Relaxed crystal structures

SnGeTe3 (P-31m), relaxed in r2SCAN+rVV10:
{"group": "P-31m", "cell": {"a": 7.153, "c": 7.173}, "sites": [["Sn", "2c", "1/3", "2/3", 0], ["Ge", "2e", 0, 0, 0.1691], ["Te", "6k", 0.3438, 0, 0.2791]]}

SnSiO3 (P2/c), relaxed in r2SCAN+rVV10:
{"group": "P2/c", "cell": {"a": 11.348, "b": 6.919, "c": 12.928, "beta": 121}, "sites": [["Sn", "4g", 0.1269, 0.4556, 0.1741], ["Sn", "4g", 0.2176, 0.1798, 0.8963], ["Sn", "4g", 0.4277, 0.1264, 0.3331], ["Si", "4g", 0.1437, 0.094, 0.6027], ["Si", "4g", 0.2538, 0.3221, 0.4546], ["Si", "4g", 0.4596, 0.373, 0.8433], ["O", "2a", 0, 0, 0], ["O", "2f", 0.5, 0.7231, 0.25], ["O", "4g", 0.1211, 0.2264, 0.6971], ["O", "4g", 0.1484, 0.4663, 0.3481], ["O", "4g", 0.1902, 0.252, 0.5358], ["O", "4g", 0.2528, 0.0744, 0.1694], ["O", "4g", 0.2868, 0.1344, 0.3982], ["O", "4g", 0.3541, 0.4476, 0.2823], ["O", "4g", 0.3946, 0.4457, 0.5405], ["O", "4g", 0.3957, 0.1998, 0.8834]]}
